Relaxed surfaces of RbHNa2P8Mg8Th6N6 (I4/mmm)

Miller indices refer to the conventional cell with roughly a = 4.2 Å, c = 73.9 Å. A slab's termination, or an adsorbate's site, needn't be the most stable one. Unless it was free, the lattice is the bulk crystal's, which may come from another functional.

A (001) slab (1 H, 8 Mg, 6 N, 2 Na, 8 P, 1 Rb and 6 Th atoms), relaxed in r2SCAN with the first 23 atoms held:
32
Lattice="4.151 0 0 0 4.151 0 0 0 50.5525" pbc="T T F"
Th 2.075 2.075 13.934
N 2.075 0 15.051
N 0 2.075 15.051
Th 0 0 16.168
P 2.075 2.075 18.051
Mg 2.075 0 19.565
Mg 0 2.075 19.565
P 0 0 21.078
Th 2.075 2.075 22.961
N 2.075 0 24.079
N 0 2.075 24.079
Th 0 0 25.196
P 2.075 2.075 27.079
Mg 2.075 0 28.592
Mg 0 2.075 28.592
P 0 0 30.106
Th 2.075 2.075 31.989
N 2.075 0 33.106
N 0 2.075 33.106
Th 0 0 34.223
P 2.075 2.075 36.111
Mg 2.075 0 37.627
Mg 0 2.075 37.627
Na 0 0 8.024
P 2.075 2.075 9.004
Mg 2.075 0 10.532
Mg 0 2.075 10.532
P 0 0 12.046
P 0 0 39.143
Na 2.075 2.075 40.189
H 2.075 2.075 42.503
Rb 0 0 42.598

A (107) slab (3 H, 24 Mg, 18 N, 6 Na, 24 P, 3 Rb and 18 Th atoms), relaxed in r2SCAN with the first 47 atoms held:
96
Lattice="4.151 0 0 -2.0755 39.7948 0 0 0 29.7474" pbc="T T F"
Th 0 7.112 12.257
Mg 0 13.113 12.38
P 2.075 24.453 12.369
Na 0 30.659 12.573
N 2.075 8.153 12.665
Th 2.075 36.988 12.825
Mg 0 3.193 12.949
P 2.075 14.522 12.933
P 0 20.87 13.193
N 0 38.027 13.233
P 2.075 4.602 13.502
Mg 2.075 33.061 13.515
Rb 2.075 27.671 13.631
Mg 2.075 22.282 13.747
P 0 10.946 13.76
N 0 17.315 14.028
P 0 34.473 14.069
P 0 1.026 14.328
Mg 2.075 12.355 14.313
Th 2.075 18.355 14.436
N 0 7.395 14.597
Na 0 24.683 14.688
Mg 2.075 2.435 14.881
P 2.075 30.89 14.893
Th 2.075 8.435 15.005
N 2.075 37.27 15.165
Mg 0 32.303 15.447
Th 0 15.517 15.553
H 0 26.914 15.563
Th 0 38.31 15.573
Mg 0 21.524 15.679
N 2.075 16.557 15.961
Th 0 5.597 16.121
Mg 0 11.597 16.245
P 2.075 22.937 16.233
Na 0 29.144 16.438
N 2.075 6.637 16.529
Th 2.075 35.472 16.69
Mg 0 1.677 16.813
P 2.075 13.007 16.797
P 0 19.355 17.057
N 0 36.512 17.098
P 2.075 3.087 17.366
Mg 2.075 31.545 17.379
Rb 2.075 26.156 17.495
P 0 9.43 17.624
Mg 2.075 20.766 17.611
Mg 0 24.631 7.953
P 2.075 25.818 8.498
P 0 22.199 9.418
Rb 2.075 29.22 9.413
Mg 2.075 23.623 9.761
P 0 12.243 10.025
Mg 2.075 13.478 10.318
N 0 18.808 10.313
P 0 2.327 10.591
Th 2.075 19.851 10.599
Na 0 26.211 10.663
N 0 8.87 10.849
Mg 2.075 3.558 10.893
P 2.075 32.385 11.06
Th 2.075 9.895 11.179
Mg 0 33.559 11.418
N 2.075 38.75 11.416
H 0 28.494 11.567
Th 0 17.053 11.744
Th 0 39.768 11.747
Mg 0 23.088 11.774
N 2.075 18.059 12.133
N 0 15.874 17.862
P 0 33.005 17.905
Mg 2.075 10.846 18.213
Th 2.075 16.884 18.22
Na 0 23.53 18.301
N 0 5.977 18.425
P 2.075 39.352 18.444
Th 2.075 7.011 18.776
Mg 2.075 1.003 18.892
P 2.075 29.427 19.006
N 2.075 35.861 18.994
H 0 25.501 19.259
Th 0 36.912 19.347
Th 0 14.113 19.352
Mg 0 30.915 19.448
N 2.075 15.125 19.668
Th 0 4.271 19.976
Na 0 27.699 20.012
N 2.075 5.291 20.261
Mg 0 10.517 20.277
P 2.075 11.752 20.548
Th 2.075 34.178 20.551
N 0 35.19 20.842
Mg 0 0.731 20.977
P 2.075 1.992 21.198
Mg 2.075 30.615 21.516
P 0 31.865 21.768

A (107) slab (3 H, 24 Mg, 18 N, 6 Na, 24 P, 3 Rb and 18 Th atoms), relaxed in r2SCAN with the first 37 atoms held:
96
Lattice="4.151 0 0 -2.0755 39.7948 0 0 0 28.3689" pbc="T T F"
P 2.075 10.664 12.123
Mg 2.075 39.122 12.136
Rb 2.075 33.733 12.252
P 0 17.007 12.381
Mg 2.075 28.344 12.368
N 0 23.377 12.65
P 2.075 0.74 12.69
P 0 7.087 12.95
Mg 2.075 18.417 12.934
Th 2.075 24.417 13.058
N 0 13.457 13.218
Na 0 30.745 13.31
Mg 2.075 8.497 13.503
P 2.075 36.952 13.514
Th 2.075 14.497 13.626
N 0 3.537 13.787
Mg 0 38.365 14.069
Th 2.075 4.577 14.195
Th 0 21.579 14.174
H 0 32.975 14.184
Mg 0 27.586 14.3
N 2.075 22.619 14.582
Th 0 11.659 14.743
Mg 0 17.659 14.866
P 2.075 28.999 14.855
Na 0 35.205 15.059
N 2.075 12.699 15.151
Th 0 1.739 15.311
Mg 0 7.739 15.435
P 2.075 19.068 15.419
N 2.075 2.779 15.719
P 0 25.416 15.679
P 2.075 9.148 15.988
Mg 2.075 37.607 16.001
Rb 2.075 32.218 16.117
P 0 15.492 16.246
Mg 2.075 26.828 16.233
P 0 28.081 7.934
Mg 2.075 29.314 8.212
Rb 2.075 35.684 8.158
P 0 18.097 8.54
Mg 2.075 19.362 8.765
N 0 24.718 8.909
P 0 8.329 9.211
Th 2.075 25.72 9.22
Mg 2.075 9.571 9.483
N 0 14.808 9.487
Na 0 32.046 9.643
P 2.075 38.503 9.664
Th 2.075 15.834 9.773
H 0 34.492 9.864
N 0 4.964 10.083
Mg 0 39.688 10.086
Mg 0 28.963 10.284
Th 2.075 5.982 10.399
Th 0 22.979 10.398
N 2.075 24.024 10.748
P 2.075 30.494 10.722
Mg 0 19.087 10.847
Th 0 13.092 10.968
Na 0 36.758 11.197
N 2.075 14.119 11.323
P 2.075 20.533 11.28
Th 0 3.209 11.532
Mg 0 9.257 11.54
P 0 26.884 11.791
N 2.075 4.222 11.897
N 0 21.955 16.462
P 0 39.096 16.476
Mg 2.075 16.92 16.846
Th 2.075 23.016 16.824
N 0 12.043 17.043
P 0 5.616 17.059
Th 2.075 13.097 17.39
Mg 2.075 7.074 17.517
N 0 2.136 17.608
P 2.075 35.555 17.614
Th 2.075 3.205 17.962
Th 0 20.247 17.988
H 0 31.722 18.047
Mg 0 37.017 18.054
N 2.075 21.24 18.287
Mg 0 26.222 18.302
Na 0 29.382 18.341
Th 0 10.362 18.608
P 2.075 27.321 18.726
Na 0 33.779 18.682
N 2.075 11.372 18.886
Mg 0 16.614 18.927
Th 0 0.488 19.204
P 2.075 17.835 19.172
N 2.075 1.503 19.477
Mg 0 6.799 19.612
P 2.075 8.051 19.822
Mg 2.075 36.732 20.117
P 0 37.99 20.364

A (105) slab (3 H, 24 Mg, 18 N, 6 Na, 24 P, 3 Rb and 18 Th atoms), relaxed in r2SCAN with the first 49 atoms held:
96
Lattice="4.151 0 0 -2.0755 38.4739 0 0 0 30.2051" pbc="T T F"
Th 2.075 23.687 12.248
Mg 0 8.453 12.292
P 0 16.248 12.32
H 0 32.316 12.51
P 2.075 9.91 12.7
Mg 2.075 17.705 12.728
Th 0 2.471 12.771
N 2.075 3.546 13.073
Mg 0 26.965 13.167
Na 0 34.623 13.156
N 0 12.799 13.509
Th 0 20.976 13.644
P 2.075 28.427 13.576
Th 2.075 13.875 13.811
P 0 6.435 13.882
N 2.075 22.052 13.946
Mg 2.075 37.107 13.852
P 2.075 0.093 14.261
Mg 2.075 7.893 14.29
Rb 2.075 31.756 14.509
Mg 0 17.146 14.727
P 0 24.945 14.756
N 0 2.986 15.071
P 2.075 18.603 15.135
Th 0 11.163 15.206
Mg 2.075 26.406 15.165
Th 2.075 4.062 15.373
P 2.075 35.085 15.441
N 2.075 12.239 15.508
N 0 21.492 15.944
Na 0 28.89 15.861
Mg 0 36.547 15.85
Th 2.075 22.568 16.246
Mg 0 7.333 16.289
P 0 15.128 16.317
H 0 31.196 16.507
P 2.075 8.791 16.697
Mg 2.075 16.586 16.725
Th 0 1.351 16.769
N 2.075 2.427 17.07
Mg 0 25.846 17.164
Na 0 33.503 17.153
N 0 11.68 17.506
Th 0 19.856 17.641
P 2.075 27.308 17.573
Th 2.075 12.755 17.808
Mg 2.075 35.987 17.849
P 0 5.315 17.879
N 2.075 20.932 17.943
N 0 23.714 8.155
P 0 16.93 8.351
Mg 2.075 18.2 8.431
Th 2.075 24.64 8.531
Mg 0 28.511 9.092
P 2.075 29.671 9.553
N 0 13.743 9.653
Th 2.075 14.777 9.833
Th 0 21.94 9.765
P 0 7.361 10.03
N 2.075 23.027 9.994
Mg 2.075 8.611 10.193
Rb 2.075 33.056 10.18
P 0 26.141 10.534
Mg 0 18.13 10.551
P 2.075 19.665 10.79
Mg 2.075 27.652 11.07
N 0 4.082 11.192
Th 0 12.186 11.318
Th 2.075 5.132 11.426
P 2.075 36.203 11.469
N 2.075 13.256 11.551
Mg 0 37.412 11.737
Na 0 30.129 11.836
N 0 22.613 11.921
P 0 37.499 18.213
Mg 2.075 6.78 18.321
Rb 2.075 30.699 18.427
P 0 23.814 18.584
Mg 0 16.369 18.822
N 0 1.973 19.023
P 2.075 17.606 19.008
Mg 2.075 24.931 19.058
Th 0 10.097 19.158
Th 2.075 3.04 19.262
N 2.075 11.141 19.385
Na 0 28.009 19.528
P 2.075 34.06 19.675
Mg 0 35.569 19.965
H 0 30.175 20.247
Mg 0 6.619 20.413
P 2.075 7.872 20.57
Th 0 0.448 20.745
Na 0 32.371 20.816
N 2.075 1.487 20.925
Mg 2.075 35.484 22.049
P 0 36.762 22.17

A (103) slab (3 H, 24 Mg, 18 N, 6 Na, 24 P, 3 Rb and 18 Th atoms), relaxed in r2SCAN with the first 35 atoms held:
96
Lattice="4.151 0 0 -2.0755 37.5675 0 0 0 28.0141" pbc="T T F"
Th 2.075 19.026 11.863
Mg 2.075 31.629 11.877
Th 0 7.575 12.044
N 2.075 8.677 12.229
Na 0 34.173 12.305
Mg 0 22.375 12.426
P 0 11.635 12.726
P 2.075 23.868 12.677
H 0 36.536 12.702
Mg 2.075 13.128 12.977
Na 2.075 1.33 13.099
N 0 26.827 13.174
Th 2.075 27.928 13.36
Mg 0 3.874 13.526
Th 0 16.478 13.54
N 2.075 17.58 13.725
P 2.075 5.37 13.777
Mg 0 31.285 13.924
P 0 20.538 14.222
P 2.075 32.782 14.175
N 0 8.333 14.275
Th 2.075 9.435 14.461
Mg 2.075 22.031 14.473
Rb 2.075 36.192 14.748
Mg 0 12.784 15.024
Th 0 25.381 15.036
N 2.075 26.483 15.221
P 0 2.033 15.321
P 2.075 14.277 15.274
Mg 2.075 3.53 15.573
P 0 29.446 15.719
N 0 17.236 15.772
Th 2.075 18.338 15.957
Mg 2.075 30.941 15.971
Th 0 6.887 16.137
Th 0 8.295 8.166
N 2.075 9.141 8.271
Mg 0 23.196 8.493
Na 0 35.008 8.475
P 0 12.116 8.678
Mg 2.075 13.393 8.745
P 2.075 24.484 8.828
H 0 37.197 8.821
Na 2.075 1.77 9.277
Mg 0 4.704 9.289
P 2.075 6.023 9.335
N 0 27.638 9.279
Th 2.075 28.459 9.48
Th 0 17.079 9.701
N 2.075 17.938 9.773
Mg 0 32.112 9.771
P 2.075 33.464 9.827
N 0 9.007 10.226
P 0 21.078 10.252
Th 2.075 10.179 10.358
Mg 2.075 22.505 10.384
Mg 0 13.409 10.838
Rb 2.075 36.837 10.761
Th 0 25.936 10.92
P 0 2.822 11.014
P 2.075 14.895 10.998
N 2.075 27.117 11.17
Mg 2.075 4.34 11.376
P 0 30.206 11.446
N 0 17.871 11.734
N 2.075 8.041 16.26
Mg 0 21.579 16.619
Na 0 33.523 16.729
P 2.075 23.051 16.941
P 0 11.009 16.984
H 0 35.865 17.016
Mg 2.075 12.499 17.156
N 0 26.153 17.218
Na 2.075 0.699 17.348
Th 2.075 27.336 17.49
Mg 0 3.38 17.682
P 2.075 4.84 17.728
Th 0 15.745 17.664
N 2.075 16.91 17.781
Mg 0 30.68 18.091
N 0 7.978 18.22
Th 2.075 8.835 18.295
P 2.075 32.082 18.314
P 0 19.889 18.666
Mg 2.075 21.225 18.696
Th 0 24.812 18.915
N 2.075 25.616 19.101
Mg 0 12.509 19.25
P 2.075 13.779 19.318
Rb 2.075 35.619 19.252
P 0 1.529 19.411
P 0 28.657 19.599
Mg 2.075 2.804 19.672
N 0 16.786 19.74
Th 2.075 17.652 19.836
Mg 2.075 29.957 19.969

A (105) slab (3 H, 24 Mg, 18 N, 6 Na, 24 P, 3 Rb and 18 Th atoms), relaxed in r2SCAN with the first 35 atoms held:
96
Lattice="4.151 0 0 -2.0755 38.4739 0 0 0 27.6731" pbc="T T F"
P 2.075 5.691 11.7
Mg 2.075 13.491 11.729
Rb 2.075 37.354 11.947
Mg 0 22.744 12.165
P 0 30.543 12.195
N 0 8.585 12.51
Th 0 16.761 12.645
P 2.075 24.202 12.574
Mg 2.075 32.004 12.604
Th 2.075 9.661 12.811
P 0 2.209 12.88
N 2.075 17.837 12.946
Mg 2.075 3.671 13.289
Na 0 34.488 13.3
N 0 27.09 13.383
Mg 0 12.931 13.727
Th 2.075 28.166 13.684
P 0 20.726 13.756
H 0 36.794 13.946
P 2.075 14.389 14.136
Th 0 6.949 14.207
Mg 2.075 22.184 14.164
N 2.075 8.025 14.509
Na 2.075 0.627 14.592
Mg 0 31.444 14.602
N 0 17.278 14.945
P 2.075 32.906 15.012
Th 0 25.455 15.08
Th 2.075 18.354 15.246
Mg 0 3.111 15.288
P 0 10.913 15.318
N 2.075 26.531 15.381
P 2.075 4.572 15.697
Mg 2.075 12.371 15.726
Rb 2.075 36.235 15.944
Rb 0 0.375 7.714
P 0 31.503 8.201
Mg 0 24.012 8.291
Mg 2.075 32.722 8.408
N 0 9.63 8.7
P 0 3.389 8.835
P 2.075 25.204 8.775
Th 0 17.801 8.862
N 2.075 18.642 9.019
Th 2.075 10.532 9.059
Mg 2.075 4.588 9.156
Na 0 35.419 9.531
H 0 37.911 9.501
Mg 0 14.09 9.637
N 0 28.303 9.573
P 2.075 15.38 9.84
Th 2.075 29.214 9.755
P 0 21.661 9.879
Mg 2.075 23.116 10.131
Th 0 7.879 10.386
N 2.075 8.946 10.54
Mg 0 32.491 10.504
Na 2.075 1.746 10.621
P 2.075 34.049 10.843
N 0 18.345 10.96
Th 0 26.56 10.995
P 0 12.006 11.134
Mg 0 4.19 11.243
Th 2.075 19.55 11.173
N 2.075 27.66 11.438
Mg 0 21.553 16.262
N 0 7.446 16.441
P 0 29.462 16.474
Th 0 15.575 16.741
P 2.075 23.042 16.782
Mg 2.075 31.144 16.846
Th 2.075 8.552 16.9
N 2.075 16.764 16.94
P 0 1.127 16.997
N 0 26.16 17.333
Mg 2.075 2.595 17.378
Th 2.075 27.306 17.504
Mg 0 11.994 17.767
P 2.075 13.431 18.015
H 0 35.941 18.003
P 0 19.685 18.122
Th 0 5.904 18.169
N 2.075 6.825 18.317
Mg 2.075 21.005 18.318
Na 0 38.038 18.356
Na 0 33.821 18.753
N 0 16.456 18.883
Th 0 24.646 18.863
Mg 0 30.638 18.944
Th 2.075 17.32 19.044
P 0 9.893 19.101
N 2.075 25.535 19.202
P 2.075 31.811 19.271
Mg 0 2.449 19.461
P 2.075 3.684 19.627
Mg 2.075 11.086 19.598

A (103) slab (3 H, 24 Mg, 18 N, 6 Na, 24 P, 3 Rb and 18 Th atoms), relaxed in r2SCAN with the first 46 atoms held:
96
Lattice="4.151 0 0 -2.0755 37.5675 0 0 0 30.2807" pbc="T T F"
Th 2.075 26.552 12.229
Mg 0 2.498 12.395
Th 0 15.102 12.409
P 2.075 3.994 12.647
N 2.075 16.204 12.594
Mg 0 29.909 12.793
P 2.075 31.406 13.044
N 0 6.957 13.145
P 0 19.162 13.091
Th 2.075 8.059 13.33
Mg 2.075 20.655 13.342
Rb 2.075 34.816 13.617
Mg 0 11.408 13.893
Th 0 24.005 13.905
P 2.075 12.901 14.144
N 2.075 25.107 14.09
P 0 0.657 14.19
Mg 2.075 2.154 14.442
N 0 15.86 14.641
P 0 28.07 14.588
Th 2.075 16.962 14.826
Mg 2.075 29.565 14.84
Th 0 5.511 15.006
N 2.075 6.613 15.191
Na 0 32.109 15.267
Mg 0 20.311 15.389
P 2.075 21.804 15.64
P 0 9.572 15.689
H 0 34.472 15.664
Mg 2.075 11.064 15.94
N 0 24.763 16.137
Na 0 36.834 16.061
Th 2.075 25.864 16.322
Mg 0 1.81 16.489
Th 0 14.414 16.502
P 2.075 3.306 16.74
N 2.075 15.516 16.688
Mg 0 29.221 16.886
P 2.075 30.718 17.138
N 0 6.269 17.238
P 0 18.474 17.185
Th 2.075 7.371 17.423
Mg 2.075 19.967 17.436
Rb 2.075 34.128 17.711
Mg 0 10.72 17.986
Th 0 23.317 17.999
N 0 26.157 8.152
Th 2.075 27.115 8.429
Mg 0 31.002 8.571
P 2.075 32.21 8.894
P 0 19.531 9.048
Mg 2.075 20.804 9.024
Rb 2.075 35.674 9.119
Th 0 24.561 9.943
P 0 1.383 10.098
N 2.075 25.664 10.052
Mg 2.075 2.611 10.262
P 0 28.815 10.267
Mg 2.075 30.375 10.633
N 0 16.504 10.651
Th 2.075 17.566 10.759
Th 0 6.119 11.146
Na 0 32.941 11.077
N 2.075 6.977 11.21
Mg 0 20.887 11.153
P 2.075 22.436 11.243
H 0 35.22 11.383
P 0 10.136 11.726
Mg 2.075 11.389 11.811
Na 0 37.5 11.892
N 0 25.459 12.013
N 2.075 24.25 17.997
P 2.075 12.274 18.178
P 0 27.337 18.526
P 2.075 37.56 18.486
Mg 2.075 1.524 18.629
N 0 15.285 18.678
Th 2.075 16.378 18.794
Mg 2.075 28.51 18.868
Na 0 31.584 19.043
Th 0 4.838 19.208
N 2.075 5.996 19.272
Mg 0 19.966 19.566
P 2.075 21.203 19.612
H 0 33.786 19.56
Na 0 36.041 19.844
P 0 9.054 20.02
Mg 2.075 10.587 20.139
Th 0 13.967 20.553
N 2.075 15.01 20.62
Mg 0 1.559 20.717
P 2.075 2.839 20.769
N 0 5.995 21.225
Th 2.075 6.896 21.267
Mg 0 10.694 22.24
P 2.075 11.968 22.229

A (101) slab (3 H, 24 Mg, 18 N, 6 Na, 24 P, 3 Rb and 18 Th atoms), relaxed in r2SCAN with the first 35 atoms held:
96
Lattice="4.151 0 0 -2.0755 37.106 0 0 0 28.143" pbc="T T F"
Mg 2.075 4.735 11.904
Th 0 8.134 12.094
N 2.075 9.249 12.157
P 0 12.245 12.325
Mg 2.075 13.756 12.409
Th 0 17.147 12.599
N 2.075 18.263 12.662
P 0 21.258 12.83
Mg 2.075 22.77 12.914
Th 0 26.161 13.104
N 2.075 27.276 13.167
P 0 30.276 13.335
Mg 2.075 31.79 13.42
Na 0 34.366 13.564
H 0 36.758 13.698
Na 2.075 2.043 13.832
Mg 0 4.619 13.976
P 2.075 6.133 14.061
N 0 9.133 14.229
Th 2.075 10.249 14.292
Mg 0 13.64 14.482
P 2.075 15.151 14.566
N 0 18.147 14.734
Th 2.075 19.262 14.797
Mg 0 22.653 14.987
P 2.075 24.165 15.071
N 0 27.16 15.239
Th 2.075 28.276 15.302
Mg 0 31.674 15.492
P 2.075 33.19 15.577
Rb 2.075 36.642 15.77
P 0 2.987 15.964
Mg 2.075 4.503 16.049
Th 0 7.902 16.239
N 2.075 9.017 16.301
Th 0 8.354 8.184
N 2.075 9.213 8.173
P 0 12.262 8.245
Mg 2.075 13.54 8.167
Th 0 17.305 8.715
N 2.075 18.18 8.679
Mg 2.075 22.559 8.675
P 0 21.287 8.752
Th 0 26.304 9.223
N 2.075 27.186 9.18
Mg 2.075 31.585 9.189
P 0 30.312 9.27
P 2.075 6.258 9.672
Na 0 34.705 9.737
Mg 0 4.946 9.77
H 0 36.939 9.792
Na 2.075 2.003 9.994
N 0 9.343 10.125
Th 2.075 10.516 10.112
Mg 0 13.785 10.249
P 2.075 15.288 10.231
N 0 18.355 10.627
Th 2.075 19.512 10.599
P 2.075 24.308 10.747
Mg 0 22.799 10.76
N 0 27.366 11.129
Th 2.075 28.52 11.097
P 2.075 33.373 11.24
Mg 0 31.839 11.264
P 0 3.222 11.649
Rb 2.075 36.81 11.756
P 0 12.066 16.603
Mg 2.075 13.572 16.619
Th 0 16.897 16.807
N 2.075 18.049 16.769
P 0 21.104 17.142
Mg 2.075 22.624 17.136
Th 0 25.943 17.338
N 2.075 27.093 17.283
P 0 30.192 17.699
Mg 2.075 31.736 17.716
Na 0 34.341 17.882
H 0 36.622 18.027
Na 2.075 1.908 18.118
P 2.075 6.031 18.051
Mg 0 4.585 18.162
N 0 9.198 18.223
Th 2.075 10.047 18.211
P 2.075 15.086 18.622
Mg 0 13.815 18.695
N 0 18.232 18.717
Th 2.075 19.12 18.672
P 2.075 24.127 19.145
Mg 0 22.861 19.224
N 0 27.29 19.229
Th 2.075 28.195 19.176
P 2.075 33.184 19.801
Mg 0 31.935 19.85
P 0 2.956 20.096
Mg 2.075 4.252 20.198
Rb 2.075 36.662 20.352

A (101) slab (3 H, 24 Mg, 18 N, 6 Na, 24 P, 3 Rb and 18 Th atoms), relaxed in r2SCAN with the first 36 atoms held:
96
Lattice="4.151 0 0 -2.0755 37.106 0 0 0 28.1656" pbc="T T F"
Th 0 17.147 11.864
N 2.075 18.263 11.927
P 0 21.258 12.094
Mg 2.075 22.77 12.179
Th 0 26.161 12.369
N 2.075 27.276 12.432
P 0 30.276 12.6
Mg 2.075 31.79 12.685
Na 0 34.366 12.829
H 0 36.758 12.963
Na 2.075 2.043 13.097
Mg 0 4.619 13.241
P 2.075 6.133 13.326
N 0 9.133 13.494
Th 2.075 10.249 13.556
Mg 0 13.64 13.746
P 2.075 15.151 13.831
N 0 18.147 13.999
Th 2.075 19.262 14.061
Mg 0 22.653 14.251
P 2.075 24.165 14.336
N 0 27.16 14.504
Th 2.075 28.276 14.566
Mg 0 31.674 14.757
P 2.075 33.19 14.842
Rb 2.075 36.642 15.035
P 0 2.987 15.228
Mg 2.075 4.503 15.313
Th 0 7.902 15.504
N 2.075 9.017 15.566
P 0 12.012 15.734
Mg 2.075 13.524 15.819
Th 0 16.915 16.009
N 2.075 18.031 16.071
P 0 21.026 16.239
Mg 2.075 22.537 16.324
Mg 2.075 22.498 7.911
P 0 21.26 8.004
N 2.075 27.136 8.438
Th 0 26.227 8.501
P 0 30.325 8.545
Mg 2.075 31.595 8.464
Na 0 34.736 9.01
Mg 0 5.291 9.064
H 0 36.983 9.063
Na 2.075 2.09 9.266
P 2.075 6.546 9.294
N 0 9.703 9.544
Mg 0 14.305 9.522
Th 2.075 10.584 9.7
P 2.075 15.509 9.735
Th 2.075 19.345 9.905
N 0 18.455 10.019
Mg 0 22.753 10.007
P 2.075 24.296 10.041
Th 2.075 28.489 10.32
N 0 27.347 10.386
Mg 0 31.852 10.534
P 2.075 33.39 10.526
P 0 3.279 10.914
Rb 2.075 36.862 10.981
Mg 2.075 4.799 11.092
Th 0 8.147 11.276
N 2.075 9.279 11.459
P 0 12.321 11.494
Mg 2.075 13.84 11.583
N 2.075 27.046 16.538
Th 0 25.903 16.551
P 0 30.142 16.945
Mg 2.075 31.679 16.962
Na 0 34.236 17.079
Na 2.075 1.684 17.34
H 0 36.518 17.267
Mg 0 4.24 17.502
N 0 8.883 17.609
P 2.075 5.773 17.655
Th 2.075 10.011 17.768
Mg 0 13.378 17.962
Th 2.075 19.174 18.01
N 0 18.088 18.056
P 2.075 14.955 18.17
Mg 0 22.757 18.431
P 2.075 23.986 18.378
Th 2.075 28.128 18.435
N 0 27.222 18.484
Mg 0 31.825 19.093
P 2.075 33.071 19.078
Th 0 7.581 19.365
P 0 2.629 19.454
N 2.075 8.476 19.522
Mg 2.075 3.861 19.607
Rb 2.075 36.371 19.662
P 0 11.677 19.79
Th 0 16.834 19.835
Mg 2.075 12.915 20.027
N 2.075 17.81 19.991

A (102) slab (5 H, 40 Mg, 30 N, 10 Na, 40 P, 5 Rb and 30 Th atoms), relaxed in r2SCAN with the first 61 atoms held:
160
Lattice="4.151 0 0 0 74.5595 0 0 0 26.0549" pbc="T T F"
N 2.075 17.947 11.194
Rb 2.075 36.586 11.194
N 2.075 55.226 11.194
H 2.075 73.866 11.194
Th 0 56.337 11.319
Na 2.075 1.687 11.461
P 0 20.928 11.528
P 2.075 40.022 11.579
Mg 0 4.251 11.748
Mg 2.075 22.432 11.697
Mg 0 41.531 11.748
Mg 2.075 59.712 11.697
P 2.075 5.758 11.917
P 0 61.217 11.866
Th 0 25.808 12.075
Th 2.075 44.914 12.127
N 2.075 26.918 12.2
N 2.075 64.198 12.2
N 0 8.744 12.252
N 0 46.024 12.252
Th 0 65.308 12.324
Th 2.075 9.854 12.376
P 0 29.904 12.534
P 2.075 49.005 12.586
Mg 2.075 31.411 12.703
Mg 2.075 68.691 12.703
Mg 0 13.23 12.754
Mg 0 50.509 12.754
P 2.075 14.734 12.923
P 0 70.2 12.872
Na 0 33.975 12.99
Th 2.075 53.885 13.133
N 0 17.715 13.257
H 0 36.355 13.257
N 0 54.995 13.257
Rb 0 73.635 13.257
Th 2.075 18.826 13.381
Na 0 38.736 13.524
P 0 2.511 13.642
P 2.075 57.977 13.591
Mg 2.075 4.02 13.811
Mg 0 22.201 13.76
Mg 2.075 41.3 13.811
Mg 0 59.481 13.76
P 2.075 23.706 13.928
P 0 42.807 13.98
Th 2.075 62.856 14.138
Th 0 7.403 14.19
N 2.075 8.513 14.314
N 0 26.687 14.262
N 2.075 45.793 14.314
N 0 63.967 14.262
Th 2.075 27.797 14.387
Th 0 46.903 14.439
P 0 11.494 14.648
P 2.075 66.953 14.597
Mg 2.075 12.999 14.817
Mg 0 31.18 14.766
Mg 2.075 50.278 14.817
Mg 0 68.46 14.766
P 2.075 32.689 14.935
Th 0 26.245 8.17
N 2.075 27.074 8.222
Th 2.075 45.381 8.225
N 0 46.204 8.281
N 2.075 64.626 8.31
N 0 9.17 8.358
Mg 2.075 31.41 8.448
P 0 30.123 8.453
P 2.075 49.24 8.498
Mg 0 50.522 8.502
Th 0 65.587 8.516
Mg 2.075 69.532 8.451
Th 2.075 10.126 8.563
Mg 0 14.062 8.583
P 0 70.753 8.697
Rb 0 74.204 8.837
P 2.075 15.29 8.878
Na 0 34.535 9.173
Th 2.075 54.274 9.242
N 0 18.43 9.311
H 0 36.798 9.308
N 0 55.161 9.255
P 0 3.054 9.482
Th 2.075 19.275 9.489
P 2.075 23.954 9.494
P 2.075 58.423 9.532
Mg 0 59.627 9.546
Mg 2.075 4.255 9.553
Mg 0 22.679 9.604
P 0 43.082 9.564
Na 0 38.991 9.724
Mg 2.075 41.811 9.662
N 0 27.101 10.169
Th 2.075 28.29 10.244
N 2.075 46.222 10.228
Th 2.075 63.135 10.209
N 0 64.255 10.232
Th 0 7.681 10.263
N 2.075 8.798 10.282
Th 0 47.41 10.312
P 2.075 67.423 10.278
P 0 11.929 10.362
Mg 0 31.552 10.539
Mg 0 69.014 10.538
Mg 2.075 13.5 10.627
P 2.075 33.094 10.585
Mg 2.075 50.646 10.6
P 0 52.167 10.664
Na 2.075 71.571 10.912
Th 0 16.809 11.038
P 0 51.793 15.01
Rb 2.075 36.189 15.244
Na 2.075 71.105 15.203
Th 0 16.355 15.266
N 2.075 17.492 15.275
N 2.075 54.812 15.254
Th 0 55.976 15.49
H 2.075 73.42 15.545
Na 2.075 1.311 15.722
P 0 20.503 15.737
P 2.075 39.584 15.806
Mg 2.075 59.446 15.8
P 0 60.917 15.833
Mg 0 3.964 15.906
P 2.075 5.467 15.877
Mg 2.075 22.07 15.909
Mg 0 41.144 15.967
N 0 8.607 16.248
Th 0 25.507 16.224
N 2.075 26.367 16.174
N 0 45.487 16.23
N 2.075 64.063 16.196
Th 0 64.891 16.229
Th 2.075 9.425 16.287
Th 2.075 44.622 16.291
P 0 29.378 16.529
P 2.075 48.497 16.598
Mg 2.075 30.568 16.798
Na 0 33.736 16.756
Mg 0 13.098 16.921
P 2.075 14.341 16.941
Mg 0 49.687 16.864
Mg 2.075 68.502 16.927
Th 2.075 53.458 16.957
P 0 69.722 16.999
H 0 35.925 17.126
N 0 17.593 17.232
Th 2.075 18.514 17.217
N 0 54.324 17.157
Na 0 38.215 17.323
P 2.075 57.592 17.497
P 0 2.249 17.775
Mg 0 58.877 17.759
Rb 0 73.321 17.778
Mg 2.075 3.524 17.961
Mg 0 22.177 18.035
P 2.075 23.393 18.019
P 0 42.533 18.042
Mg 2.075 41.307 18.067
